Relaxed surfaces of MgPd2Li2 (I4/mmm)

Miller indices refer to the conventional cell with roughly a = 3.0 Å, c = 16.3 Å. A slab's termination, or an adsorbate's site, needn't be the most stable one. Unless it was free, the lattice is the bulk crystal's, which may come from another functional.

A (001) slab (4 Li, 2 Mg and 4 Pd atoms), relaxed in r2SCAN:
10
Lattice="3.0686 0 0 0 3.0686 0 0 0 28.2426" pbc="T T F"
Li 0 0 7.095
Pd 1.534 1.534 8.562
Mg 0 0 10.181
Pd 1.534 1.534 11.81
Li 0 0 13.237
Li 1.534 1.534 15.005
Pd 0 0 16.433
Mg 1.534 1.534 18.062
Pd 0 0 19.68
Li 1.534 1.534 21.148
